Relaxed point defects in Na2SnSi3O9 (P63/m)

Each is one defect in a periodic cell, named by the atoms that it adds and removes. Nearby atoms may have rearranged, and its site needn't be the most stable one. Unless it was free, the lattice is the bulk crystal's, which may come from another functional.

Na in place of one Sn atom (Na13O54Si18Sn5, charge -2, atomic moments summing to 0.9 μB), loosely relaxed in r2SCAN:
90
Lattice="0 0 10.0339 9.8945 5.7126 0 0 11.4251 0" pbc="T T T"
Na -0.001 0 0.001
Sn 6.591 11.421 0.044
Na 0.5 3.285 0.445
Na 6.787 4.483 0.442
Na 2.605 9.362 0.423
O 2.435 4.296 1.139
O 4.968 5.685 1.143
O 2.493 7.186 1.131
O 1.997 11.364 1.138
O 8.837 15.452 1.149
O 8.975 7.454 1.164
O 5.706 9.974 1.173
O 8.273 11.391 1.19
O 5.773 12.901 1.178
O 1.848 2.207 2.518
Si 2.774 3.564 2.525
O 7.061 6.219 2.542
Si 5.423 6.337 2.535
Si 1.694 7.246 2.521
O 0.979 8.726 2.531
Si 2.242 12.027 2.546
O 4.339 3.109 2.597
O 0.523 6.113 2.592
Si 8.256 7.359 2.565
O 5.033 7.919 2.61
Si 5.944 9.278 2.591
Si 8.784 11.936 2.602
Si 5.058 13.064 2.597
Si 9.285 14.898 2.554
O 7.478 8.782 2.798
O 3.857 11.993 2.83
O 8.46 13.51 2.836
O 2.33 4.317 3.874
O 4.984 5.568 3.877
O 2.576 7.245 3.865
O 9.15 7.247 3.904
O 5.529 10.078 3.924
O 8.314 11.168 3.937
O 1.675 11.308 3.875
O 5.964 13.036 3.926
O 8.939 15.749 3.883
Na 0.065 3.764 4.434
Na 6.612 3.884 4.424
Na 3.228 9.504 4.386
Sn 0 0.001 5.017
Sn 3.292 5.713 5.009
Sn 6.6 11.43 5.024
Na 6.671 7.641 5.649
Na 3.284 13.259 5.608
Na 9.826 13.377 5.598
O 0.956 1.393 6.15
O 3.928 4.107 6.109
O 1.578 5.973 6.098
O 4.364 7.065 6.109
O 0.744 9.893 6.131
O 8.218 5.832 6.157
O 7.313 9.9 6.17
O 4.906 11.571 6.156
O 7.562 12.824 6.16
O 1.434 3.631 7.201
O 6.036 5.148 7.205
O 2.415 8.358 7.237
Si 4.835 4.077 7.438
Si 1.109 5.205 7.433
Si 3.949 7.862 7.443
O 4.86 9.221 7.425
O 9.37 11.029 7.443
O 5.553 14.032 7.436
Si 0.607 2.242 7.479
Si 7.652 5.114 7.487
O 8.913 8.416 7.497
Si 1.635 9.78 7.472
Si 8.198 9.896 7.512
Si 4.47 10.803 7.499
O 2.831 10.921 7.497
Si 7.118 13.577 7.509
O 8.044 14.934 7.517
O 1.619 5.752 8.845
O 1.051 1.687 8.884
O 4.121 4.239 8.858
O 7.896 5.779 8.895
O 4.188 7.164 8.859
O 0.915 9.684 8.871
O 7.402 9.955 8.904
O 4.927 11.457 8.89
O 7.457 12.845 8.895
Na 7.28 7.78 9.615
Na 3.101 12.653 9.588
Na 9.392 13.852 9.592
Sn 3.301 5.719 9.99

Si in place of one O atom (Na12O53Si19Sn6, charge +2), loosely relaxed in r2SCAN:
90
Lattice="0 0 10.0339 9.8945 5.7126 0 0 11.4251 0" pbc="T T T"
Sn 3.333 5.755 0.013
Na 0.064 4.465 0.344
Na 3.476 9.344 0.462
Na 6.604 15.117 0.568
O 1.779 10.939 1.036
O 2.277 4.381 1.098
O 5.044 5.565 1.15
O 2.529 7.255 1.147
O 5.683 9.979 1.113
O 8.22 11.451 1.128
O 5.649 12.96 1.134
O 8.917 15.84 1.154
O 9.47 7.344 1.305
Si 0.834 1.928 2.508
O 3.802 2.768 2.507
Si 2.435 3.651 2.508
O 0.423 6.242 2.507
O 7.171 6.238 2.509
Si 5.493 6.29 2.508
Si 1.669 7.322 2.508
Si 8.294 7.362 2.509
O 5.148 7.885 2.51
O 0.907 8.767 2.509
O 7.618 8.808 2.507
Si 6.024 9.271 2.509
Si 2.153 11.514 2.509
O 3.776 11.614 2.508
Si 8.676 12.132 2.509
Si 4.801 12.893 2.508
O 8.295 13.728 2.51
Si 9.277 15.04 2.508
O 9.47 7.346 3.713
O 2.276 4.377 3.92
O 5.042 5.563 3.865
O 2.529 7.253 3.869
O 5.684 9.979 3.904
O 8.221 11.45 3.889
O 5.65 12.96 3.881
O 8.917 15.842 3.862
O 1.779 10.94 3.982
Na 6.604 15.117 4.448
Na 3.477 9.342 4.554
Na 0.062 4.463 4.675
Sn 3.332 5.753 5.003
Sn 6.531 11.465 5.028
Sn 0.098 11.282 5.125
Na 3.486 13.422 5.612
Na 6.58 7.705 5.721
Na 9.84 13.265 5.661
O 1.605 5.807 6.138
O 8.25 5.871 6.149
O 4.303 7.159 6.123
O 7.388 9.952 6.145
O 7.478 12.906 6.138
O 0.979 1.364 6.154
O 4.072 4.25 6.15
O 0.707 9.703 6.191
O 4.838 11.53 6.157
Si 0.59 2.143 7.526
O 1.51 3.503 7.526
Si 4.904 4.215 7.526
Si 1.179 5.109 7.526
Si 7.749 5.174 7.525
O 6.116 5.324 7.526
Si 3.926 7.86 7.524
O 2.35 8.25 7.524
O 8.931 8.388 7.526
O 4.824 9.231 7.522
Si 1.599 9.687 7.525
Si 8.213 9.872 7.526
O 2.752 10.833 7.524
Si 4.392 10.813 7.524
O 9.432 10.97 7.526
Si 7.126 13.646 7.525
O 5.569 14.141 7.527
O 8.054 14.998 7.526
O 0.98 1.364 8.898
O 4.071 4.251 8.9
O 1.605 5.808 8.913
O 8.25 5.871 8.902
O 4.303 7.161 8.926
O 0.708 9.703 8.859
O 7.387 9.952 8.906
O 4.838 11.527 8.893
O 7.479 12.905 8.912
Na 6.58 7.704 9.33
Na 9.839 13.267 9.39
Na 3.489 13.421 9.437
Sn 0.097 11.282 9.926
Sn 6.53 11.464 10.022

Si in place of one O atom (Na12O53Si19Sn6, charge +4), loosely relaxed in r2SCAN:
90
Lattice="0 0 10.0339 9.8945 5.7126 0 0 11.4251 0" pbc="T T T"
Sn 3.309 5.685 0.034
Na 3.932 9.093 0.209
Na 0.033 4.329 0.299
Na 6.312 14.988 0.527
O 2.666 7.352 1.121
O 5.841 9.895 1.113
O 8.345 11.542 1.12
O 9.095 15.938 1.121
O 2.254 4.266 1.15
O 5.003 5.533 1.161
O 5.564 12.747 1.162
O 9.376 7.307 1.328
O 1.519 11.76 1.337
O 8.384 13.889 2.446
Si 0.854 1.554 2.507
O 3.603 2.34 2.475
Si 2.355 3.396 2.501
Si 5.459 6.25 2.523
O 7.131 6.174 2.523
O 0.507 6.7 2.481
Si 8.227 7.327 2.525
Si 1.897 7.502 2.5
Si 6.075 9.236 2.549
O 1.389 9.29 2.488
Si 2.19 10.814 2.499
O 3.768 11.059 2.46
Si 8.763 12.28 2.48
Si 4.69 12.551 2.496
Si 9.312 15.205 2.496
O 5.166 7.863 2.564
O 7.654 8.798 2.609
O 9.406 7.239 3.688
O 1.564 11.744 3.694
O 4.971 5.489 3.848
O 2.239 4.231 3.874
O 2.628 7.331 3.897
O 5.771 9.955 3.944
O 8.328 11.589 3.858
O 5.519 12.758 3.858
O 9.118 15.862 3.912
Na 6.255 14.976 4.518
Na 9.874 10.044 4.691
Na 3.909 9.025 4.815
Sn 3.278 5.654 4.982
Sn 6.626 11.466 5.022
Sn 0.002 0.025 5.225
Na 3.453 13.3 5.611
Na 9.844 13.338 5.664
Na 6.59 7.728 5.803
O 4.038 4.16 6.129
O 1.582 5.849 6.108
O 4.231 7.076 6.133
O 7.507 9.971 6.102
O 7.493 12.972 6.11
O 1.011 1.462 6.158
O 8.15 5.924 6.167
O 0.805 9.884 6.156
O 4.978 11.504 6.198
Si 0.645 2.257 7.521
O 1.554 3.598 7.522
Si 4.847 4.158 7.524
Si 1.19 5.188 7.528
Si 7.654 5.181 7.526
O 6.036 5.291 7.508
Si 3.873 7.807 7.522
O 2.323 8.332 7.544
O 8.981 8.435 7.519
O 4.82 9.162 7.457
Si 1.662 9.821 7.528
Si 8.266 9.914 7.52
Si 4.48 10.777 7.528
O 2.848 10.922 7.486
Si 7.128 13.657 7.527
O 5.563 14.111 7.542
O 9.448 11.044 7.573
O 8.054 15.028 7.562
O 1.014 1.484 8.897
O 4.046 4.185 8.921
O 1.629 5.865 8.926
O 8.135 5.948 8.877
O 4.268 7.125 8.925
O 0.82 9.919 8.907
O 7.427 9.936 8.89
O 7.474 12.911 8.915
O 4.89 11.382 8.953
Na 6.584 7.713 9.288
Na 9.846 13.308 9.335
Na 3.472 13.32 9.441
Sn 9.88 5.771 9.821
Sn 6.618 11.422 10.028

Si in place of one O atom (Na12O53Si19Sn6, charge +3, atomic moments summing to 0.6 μB), loosely relaxed in r2SCAN:
90
Lattice="0 0 10.0339 9.8945 5.7126 0 0 11.4251 0" pbc="T T T"
Sn 3.299 5.677 0.043
Na 0.044 4.401 0.345
Na 3.83 9.006 0.3
Na 6.558 15.137 0.545
O 2.225 4.258 1.136
O 5.031 5.613 1.14
O 2.584 7.263 1.143
O 5.751 9.931 1.115
O 8.244 11.445 1.135
O 5.741 12.959 1.112
O 8.98 15.863 1.125
O 9.43 7.275 1.348
O 1.568 11.677 1.365
O 0.454 6.353 2.432
Si 0.94 1.482 2.511
O 3.903 2.75 2.476
Si 2.425 3.42 2.499
O 7.135 6.227 2.549
Si 5.46 6.29 2.533
Si 1.719 7.37 2.489
Si 8.268 7.351 2.533
O 1.028 8.919 2.493
Si 6.063 9.28 2.542
Si 2.507 10.88 2.53
O 3.942 11.573 2.463
Si 8.714 12.164 2.487
Si 4.909 12.899 2.489
O 8.365 13.772 2.486
Si 9.318 15.087 2.493
O 5.15 7.902 2.603
O 7.644 8.811 2.57
O 9.457 7.269 3.691
O 1.618 11.716 3.7
O 2.199 4.192 3.898
O 4.97 5.52 3.851
O 2.509 7.21 3.877
O 5.736 10.019 3.921
O 8.296 11.49 3.88
O 5.734 12.973 3.868
O 9.004 15.875 3.859
Na 6.561 15.13 4.47
Na 3.87 8.892 4.644
Na 9.884 10.034 4.683
Sn 3.253 5.626 4.975
Sn 6.612 11.507 5.029
Sn 9.884 17.119 5.167
Na 0.012 7.602 5.623
Na 3.426 13.348 5.607
Na 6.581 7.721 5.831
O 1.556 5.785 6.122
O 4.202 7.081 6.115
O 0.76 9.854 6.145
O 7.446 9.978 6.127
O 7.543 12.978 6.118
O 0.958 1.412 6.172
O 4.022 4.171 6.158
O 8.147 5.899 6.157
O 4.951 11.557 6.188
O 4.785 9.185 7.438
Si 0.588 2.196 7.539
Si 4.861 4.164 7.531
Si 1.166 5.128 7.542
Si 7.666 5.187 7.536
O 6.043 5.306 7.514
Si 3.847 7.823 7.501
O 2.291 8.323 7.511
O 8.925 8.402 7.522
Si 1.632 9.813 7.509
Si 8.217 9.89 7.536
Si 4.446 10.8 7.506
O 2.812 10.918 7.456
Si 7.155 13.657 7.528
O 5.592 14.125 7.546
O 1.515 3.533 7.554
O 9.426 10.987 7.603
O 8.064 15.035 7.592
O 0.962 1.42 8.91
O 4.054 4.195 8.925
O 1.619 5.829 8.92
O 8.142 5.939 8.896
O 4.229 7.142 8.912
O 0.809 9.884 8.902
O 7.359 9.92 8.893
O 4.85 11.432 8.93
O 7.514 12.872 8.884
Na 6.546 7.692 9.308
Na 9.876 13.318 9.335
Na 3.458 13.361 9.45
Sn 9.875 17.122 9.888
Sn 6.57 11.448 10.015

Si in place of one O atom (Na12O53Si19Sn6, charge +1, atomic moments summing to 0.7 μB), loosely relaxed in r2SCAN:
90
Lattice="0 0 10.0339 9.8945 5.7126 0 0 11.4251 0" pbc="T T T"
Sn 3.512 5.735 0.029
Na 0.184 4.539 0.354
Na 3.089 9.421 0.406
Na 6.602 14.958 0.555
O 5.279 9.99 1.038
O 2.719 7.227 1.141
O 5.448 12.867 1.115
O 2.432 4.418 1.17
O 5.289 5.783 1.153
O 7.941 11.175 1.232
O 1.861 11.259 1.215
O 8.893 16.024 1.253
O 9.545 7.227 1.469
O 7.331 8.608 1.701
O 0.385 6.194 2.031
O 8.288 13.658 1.988
O 0.889 8.699 2.137
Si 1.63 7.253 2.323
Si 5.939 9.284 2.317
Si 8.655 12.097 2.324
Si 9.254 14.933 2.383
Si 2.468 3.606 2.545
Si 8.229 7.528 2.466
O 3.915 2.864 2.64
Si 5.502 6.379 2.641
Si 4.829 12.936 2.61
Si 0.805 1.963 2.741
O 5.049 7.959 2.759
Si 2.148 11.5 2.813
O 3.76 11.746 2.942
O 7.173 6.411 2.982
O 9.272 8.156 3.593
O 6.12 10.056 3.701
O 4.857 5.519 3.827
O 2.233 7.144 3.818
O 5.899 13.045 3.817
O 8.477 11.73 3.885
O 8.932 15.292 3.921
O 2.177 4.29 3.98
O 1.832 10.478 4.01
Na 3.631 9.097 4.444
Na 6.626 3.852 4.531
Na 9.839 10.106 4.776
Sn 3.179 5.736 5.013
Sn 0.044 11.141 5.045
Sn 6.725 11.545 4.969
Na 9.836 13.377 5.369
Na 6.806 7.652 5.708
Na 3.345 1.994 5.773
O 4.187 7.207 6.002
O 4.984 11.502 6.026
O 8.148 5.683 6.133
O 7.634 10.051 6.09
O 0.939 1.31 6.197
O 1.456 5.817 6.171
O 7.615 12.905 6.226
O 3.967 4.359 6.303
O 0.538 9.715 6.38
O 2.792 10.854 7.271
O 4.838 9.22 7.391
Si 4.429 10.805 7.365
O 5.599 14.146 7.365
Si 0.582 2.127 7.537
O 1.505 3.494 7.49
Si 3.924 7.861 7.459
Si 1.627 9.75 7.542
Si 4.928 4.204 7.579
Si 1.194 5.098 7.592
Si 7.78 5.129 7.605
O 6.144 5.296 7.631
O 2.361 8.296 7.578
O 8.918 8.383 7.565
Si 8.225 9.882 7.589
Si 7.133 13.62 7.581
O 8.063 14.953 7.814
O 9.462 10.927 7.897
O 4.767 11.551 8.749
O 4.375 7.092 8.796
O 7.202 9.914 8.824
O 1.021 1.431 8.948
O 1.798 5.774 8.913
O 8.37 5.917 8.89
O 4.239 4.13 9.043
O 0.982 9.832 9.031
O 7.354 12.851 8.983
Na 9.833 13.357 9.236
Na 6.585 7.642 9.447
Na 3.416 13.321 9.6
Sn 0.163 11.38 10.033
Sn 6.354 11.388 9.998

Si in place of one Na atom (Na11O54Si19Sn6, charge +3), loosely relaxed in r2SCAN:
90
Lattice="0 0 10.0339 9.8945 5.7126 0 0 11.4251 0" pbc="T T T"
Na 3.198 10.048 0.532
Si 1.096 5.199 0.763
O 8.941 7.293 0.933
Na 6.664 15.237 0.898
O 5.819 12.891 1.097
O 9.073 15.786 1.067
O 1.881 3.862 1.224
O 5.904 10.038 1.158
O 9.464 11.142 1.184
O 1.641 11.684 1.248
O 4.775 5.428 1.322
O 2.075 6.442 1.347
O 8.606 13.499 1.967
O 1.191 8.706 2.227
O 4.15 2.984 2.274
O 7.029 6.031 2.251
O 5.09 7.887 2.283
Si 9.482 14.882 2.33
Si 8.25 7.13 2.367
Si 5.444 6.313 2.525
Si 6.054 9.22 2.538
Si 8.953 12.014 2.535
Si 4.946 12.969 2.463
O 3.783 11.815 2.561
Si 2.647 3.461 2.664
Si 2.143 11.997 2.742
Si 1.73 7.281 2.815
O 7.541 8.565 2.759
O 1.919 2.131 3.241
O 0.42 6.515 3.427
O 7.93 11.223 3.417
O 9.182 6.852 3.629
O 2.479 4.641 3.709
O 5.807 13.05 3.816
O 9.059 15.342 3.806
O 5.57 9.939 3.898
O 5.164 5.769 4.006
O 2.817 7.4 3.958
O 1.694 11.056 3.963
Na 9.225 9.13 4.387
Na 3.4 9.616 4.517
Na 6.699 15.233 4.51
Sn 6.531 11.47 4.913
Sn 9.792 16.907 4.97
Sn 3.431 5.751 5.106
Na 6.514 7.405 5.535
Na 2.985 1.855 5.625
Na 0.005 7.565 5.702
O 7.542 9.997 5.95
O 7.957 5.515 5.952
O 0.611 1.341 6.066
O 4.169 4.111 6.071
O 7.528 12.867 6.088
O 4.943 11.702 6.153
O 0.493 9.803 6.311
O 1.857 5.904 6.447
O 4.387 7.013 6.369
O 2.701 10.989 7.134
O 1.439 3.447 7.308
O 4.768 9.356 7.324
O 2.32 8.408 7.446
Si 8.175 9.952 7.434
Si 4.309 10.92 7.389
Si 0.444 2.124 7.451
Si 4.917 4.053 7.49
Si 1.138 5.01 7.539
Si 7.729 5.028 7.482
Si 3.888 8.011 7.504
Si 1.563 9.868 7.499
Si 7.135 13.521 7.509
O 8.822 8.449 7.591
O 9.441 11.008 7.552
O 5.576 14.001 7.61
O 6.098 5.154 7.734
O 8.069 14.858 7.683
O 8.42 5.858 8.653
O 7.182 10.04 8.697
O 1 1.445 8.793
O 3.922 4.193 8.791
O 4.53 11.473 8.911
O 7.485 12.729 8.882
O 4.189 7.502 9.045
O 1.035 9.997 9.021
O 1.528 5.44 9.197
Na 7.34 7.84 9.399
Na 9.361 14.01 9.494
Na 3.08 1.984 9.576
Sn 3.657 5.828 9.839
Sn 6.31 11.428 9.846
Sn 0.072 0.125 9.995

Sn in place of one O atom (Na12O53Si18Sn7, charge +2), loosely relaxed in r2SCAN:
90
Lattice="0 0 10.0339 9.8945 5.7126 0 0 11.4251 0" pbc="T T T"
Na 0.145 4.559 0.358
Na 3.482 9.366 0.422
Na 6.634 15.137 0.581
O 2.382 4.474 1.1
O 4.995 5.554 1.138
O 2.55 7.286 1.134
O 5.68 9.953 1.121
O 1.792 10.925 1.054
O 8.234 11.388 1.135
O 5.694 12.946 1.129
O 8.912 15.753 1.129
O 9.258 7.16 1.241
Sn 0.919 2.141 2.509
O 3.934 2.83 2.503
Si 2.714 3.864 2.515
O 7.069 6.092 2.533
O 0.457 6.22 2.485
Si 5.422 6.262 2.51
Si 8.2 7.207 2.515
Si 1.687 7.327 2.497
O 5.104 7.859 2.536
O 7.568 8.684 2.506
O 0.909 8.752 2.498
Si 6.014 9.228 2.513
Si 2.193 11.493 2.52
O 3.812 11.644 2.525
Si 8.703 12.083 2.502
Si 4.869 12.891 2.51
O 8.303 13.667 2.493
Si 9.271 14.986 2.501
O 4.95 5.51 3.842
O 9.259 7.171 3.789
O 2.359 4.433 3.944
O 2.53 7.265 3.873
O 5.696 9.97 3.899
O 8.256 11.408 3.888
O 5.707 12.959 3.883
O 8.917 15.748 3.876
O 1.789 10.903 3.975
Na 6.641 15.144 4.439
Na 3.498 9.337 4.58
Na 0.124 4.53 4.692
Sn 6.559 11.448 5.022
Sn 3.348 5.818 5.067
Sn 0.078 11.272 5.096
Na 9.808 13.344 5.635
Na 3.515 13.422 5.649
Na 6.737 7.697 5.7
O 0.969 1.367 6.142
O 8.243 5.82 6.148
O 4.371 7.21 6.115
O 7.405 9.946 6.144
O 4.867 11.565 6.15
O 7.489 12.891 6.14
O 4.065 4.269 6.169
O 1.6 5.836 6.151
O 0.717 9.727 6.199
Si 0.591 2.136 7.527
O 1.503 3.51 7.525
Si 4.913 4.206 7.53
Si 1.174 5.117 7.53
Si 7.759 5.137 7.53
O 6.129 5.299 7.535
Si 3.986 7.922 7.51
O 2.407 8.296 7.509
O 8.926 8.373 7.524
O 4.869 9.286 7.502
Si 1.624 9.725 7.52
Si 8.216 9.862 7.53
O 2.774 10.877 7.506
Si 4.413 10.854 7.515
O 9.432 10.962 7.543
Si 7.124 13.618 7.53
O 5.566 14.127 7.529
O 8.065 14.96 7.548
O 0.976 1.372 8.912
O 4.065 4.266 8.892
O 1.612 5.838 8.904
O 8.258 5.837 8.897
O 4.372 7.217 8.907
O 0.749 9.73 8.864
O 7.385 9.931 8.904
O 4.851 11.542 8.899
O 7.479 12.87 8.911
Na 6.722 7.687 9.357
Na 3.52 13.415 9.403
Na 9.801 13.352 9.392
Sn 3.365 5.832 9.979
Sn 0.085 11.276 9.955
Sn 6.544 11.431 10.028

Sn in place of one Na atom (Na11O54Si18Sn7, charge +1), loosely relaxed in r2SCAN:
90
Lattice="0 0 10.0339 9.8945 5.7126 0 0 11.4251 0" pbc="T T T"
Sn 9.882 17.031 0.003
Sn 0.245 3.363 0.507
Na 3.361 9.509 0.536
Na 6.634 3.835 0.61
O 5.784 12.952 1.013
O 2.383 4.356 1.143
O 5.031 5.642 1.106
O 2.51 7.28 1.128
O 1.665 11.22 1.132
O 8.957 15.605 1.101
O 9.179 7.159 1.246
O 5.652 9.98 1.154
O 8.251 11.346 1.199
O 1.795 2.201 2.261
O 4.302 3.036 2.434
O 3.78 11.897 2.427
Si 2.151 12.011 2.444
Si 5.007 12.978 2.43
Si 2.763 3.535 2.485
O 0.502 6.18 2.539
Si 5.463 6.286 2.522
Si 1.711 7.282 2.529
O 7.59 8.75 2.517
Si 6.024 9.244 2.537
Si 9.335 14.956 2.535
O 7.104 6.166 2.555
Si 8.288 7.277 2.615
O 5.115 7.88 2.559
O 1 8.762 2.609
Si 8.759 12.014 2.563
O 8.407 13.612 2.605
O 4.984 5.517 3.847
O 5.867 12.92 3.776
O 8.939 15.808 3.833
O 2.356 4.169 3.899
O 2.584 7.176 3.873
O 5.654 10.002 3.904
O 8.324 11.315 3.949
O 1.708 11.456 3.884
O 9.137 7.299 3.978
Na 3.251 9.525 4.38
Na 6.625 15.162 4.429
Na 0.001 3.929 4.488
Sn 3.314 5.638 5.005
Sn 0.006 11.422 5.037
Sn 6.58 11.46 5.013
Na 3.241 1.878 5.65
Na 9.889 13.269 5.589
Na 6.593 7.666 5.712
O 4.107 4.114 6.142
O 1.59 5.762 6.102
O 0.801 9.838 6.059
O 4.869 11.606 6.124
O 7.47 12.969 6.099
O 8.205 5.773 6.175
O 4.255 7.008 6.184
O 7.291 9.976 6.212
O 0.989 1.268 6.314
O 4.796 9.215 7.341
O 8.902 8.38 7.406
Si 0.553 2.175 7.547
O 1.488 3.515 7.518
Si 4.899 4.148 7.543
Si 1.143 5.12 7.507
Si 3.873 7.869 7.482
O 2.31 8.343 7.477
Si 1.608 9.823 7.454
Si 8.189 9.858 7.532
Si 4.447 10.808 7.457
O 2.812 10.923 7.506
O 9.402 10.954 7.512
Si 7.736 5.114 7.561
O 6.104 5.249 7.563
Si 7.158 13.589 7.554
O 8.081 14.944 7.639
O 5.599 14.089 7.702
O 0.74 9.911 8.807
O 7.577 12.724 8.841
O 4.02 4.259 8.886
O 1.623 5.838 8.865
O 8.2 5.856 8.924
O 4.253 7.243 8.921
O 4.946 11.408 8.862
O 7.426 9.8 8.954
O 0.802 1.605 9.077
Na 9.884 13.276 9.415
Na 6.534 7.581 9.478
Na 3.951 13.403 9.47
Sn 3.319 5.798 10.021
Sn 6.627 11.358 10.028

Sn in place of one Na atom (Na11O54Si18Sn7, charge +2, atomic moments summing to 0.9 μB), loosely relaxed in r2SCAN:
90
Lattice="0 0 10.0339 9.8945 5.7126 0 0 11.4251 0" pbc="T T T"
Sn 0.019 0.134 0.011
Sn 0 3.71 0.246
Na 3.364 9.716 0.543
Na 6.77 4.164 0.8
O 2.193 7.11 0.979
O 5.913 9.778 0.993
O 1.744 11.552 1.021
O 2.055 4.156 1.134
O 9.196 7.522 1.176
O 8.537 11.095 1.175
O 5.996 12.678 1.237
O 4.631 5.544 1.342
O 9.071 16.018 1.377
O 4.198 2.885 2.026
O 6.987 6.326 2.004
O 8.564 13.588 2.07
Si 2.729 3.458 2.476
Si 5.394 6.381 2.481
Si 1.731 7.239 2.529
Si 8.241 7.277 2.508
O 5.042 7.977 2.506
O 1.088 8.747 2.53
Si 6.055 9.268 2.532
O 3.764 11.788 2.475
Si 2.131 11.988 2.537
Si 8.803 12.03 2.51
Si 4.967 12.905 2.452
Si 9.419 14.936 2.515
O 1.809 2.147 2.801
O 0.511 6.172 2.849
O 7.572 8.731 2.837
O 2.791 7.157 3.721
O 5.59 10.207 3.74
O 2.672 4.309 3.827
O 1.59 11.14 3.781
O 8.947 6.825 3.854
O 8.132 11.56 3.884
O 5.603 13.115 3.92
O 5.326 5.74 3.968
O 8.948 15.322 4.016
Na 3.322 9.503 4.365
Na 0.293 4.441 4.472
Na 6.59 15.165 4.69
Sn 3.546 5.739 5.003
Sn 6.418 11.573 5.019
Sn 9.862 16.883 5.036
Na 6.754 7.405 5.546
Na 3.256 1.969 5.637
Na 9.656 13.436 5.579
O 1.846 5.894 6.136
O 4.696 11.487 6.135
O 4.297 4.177 6.154
O 8.175 5.579 6.223
O 4.288 7.223 6.179
O 0.891 9.733 6.166
O 7.329 13.044 6.155
O 0.951 1.043 6.278
O 7.023 10.101 6.299
O 1.461 3.45 7.027
O 8.844 8.375 6.97
O 9.438 10.926 6.971
Si 0.479 2.161 7.297
Si 1.152 5.041 7.287
Si 8.229 9.865 7.293
Si 4.906 4.125 7.647
Si 3.849 7.844 7.602
Si 1.615 9.829 7.604
Si 4.46 10.777 7.569
Si 7.741 5.072 7.683
O 4.793 9.179 7.731
Si 7.149 13.569 7.671
O 6.108 5.22 7.789
O 2.289 8.332 7.773
O 2.836 10.901 7.79
O 8.085 14.907 7.834
O 5.602 14.073 7.9
O 0.614 1.891 8.926
O 3.854 4.159 8.873
O 1.317 5.421 8.872
O 4.171 6.962 8.914
O 7.923 9.801 8.923
O 0.656 10.03 8.888
O 5.138 11.474 8.855
O 7.717 12.628 8.855
O 8.203 5.93 8.98
Na 6.432 7.594 9.464
Na 0.132 7.694 9.457
Na 3.982 13.365 9.619
Sn 3.123 5.636 10.023
Sn 6.781 11.288 10.019

Sn in place of one Si atom (Na12O54Si17Sn7, charge -2), loosely relaxed in r2SCAN:
90
Lattice="0 0 10.0339 9.8945 5.7126 0 0 11.4251 0" pbc="T T T"
Sn 6.571 11.462 0.033
Na 3.463 9.541 0.539
O 2.03 11.294 0.479
Na 6.586 15.189 0.62
Na 0.194 3.558 0.683
O 2.372 4.419 1.137
O 5.024 5.589 1.132
O 9.049 7.193 1.068
O 2.598 7.308 1.138
O 5.715 9.97 1.133
O 8.31 11.354 1.135
O 8.927 15.669 1.082
O 5.789 12.962 1.154
O 1.533 2.46 2.51
O 4.174 3.009 2.508
Si 2.656 3.615 2.51
O 7.111 6.122 2.513
O 0.534 6.243 2.506
Si 5.484 6.275 2.509
Si 8.326 7.219 2.511
Si 1.749 7.34 2.507
O 5.154 7.876 2.511
O 7.629 8.719 2.514
O 1.011 8.804 2.502
Si 6.081 9.226 2.51
Sn 1.666 11.761 2.508
O 3.763 11.812 2.518
Si 8.79 12.048 2.507
Si 4.88 12.949 2.511
O 8.429 13.638 2.499
Si 9.341 15.023 2.505
O 2.371 4.418 3.883
O 5.019 5.587 3.883
O 2.595 7.31 3.877
O 5.716 9.976 3.883
O 8.314 11.363 3.885
O 5.796 12.969 3.862
O 8.927 15.661 3.931
O 9.054 7.19 3.951
Na 0.191 3.562 4.329
Na 6.583 15.202 4.405
Na 3.465 9.545 4.47
O 2.019 11.286 4.535
Sn 3.323 5.768 5.025
Sn 6.572 11.467 4.984
Sn 0.075 11.354 5.07
Na 3.147 13.002 5.516
Na 9.797 13.316 5.547
Na 6.876 7.662 5.571
O 4.338 7.153 6.143
O 7.49 12.877 6.144
O 0.831 1.54 6.161
O 4.034 4.229 6.16
O 8.215 5.796 6.16
O 1.602 5.928 6.155
O 0.64 9.735 6.222
O 7.332 9.99 6.152
O 4.875 11.53 6.153
Si 0.492 2.284 7.526
O 1.41 3.641 7.515
Si 4.864 4.146 7.529
Si 7.733 5.109 7.527
Si 1.115 5.238 7.523
O 6.097 5.228 7.536
Si 3.955 7.885 7.524
O 2.392 8.329 7.524
O 8.819 8.473 7.52
O 4.831 9.262 7.523
Si 1.569 9.739 7.526
Si 8.16 9.971 7.524
Si 4.402 10.836 7.524
O 2.752 10.894 7.524
O 9.366 11.081 7.525
Si 7.115 13.606 7.529
O 5.559 14.088 7.53
O 8.045 14.939 7.531
O 0.648 9.738 8.834
O 0.832 1.562 8.903
O 4.028 4.224 8.895
O 8.231 5.807 8.882
O 1.602 5.922 8.895
O 4.336 7.154 8.907
O 7.334 9.987 8.899
O 4.876 11.529 8.896
O 7.49 12.875 8.912
Na 6.887 7.66 9.484
Na 3.153 13.019 9.537
Na 9.799 13.318 9.502
Sn 3.324 5.767 10.026
Sn 0.082 11.362 9.984
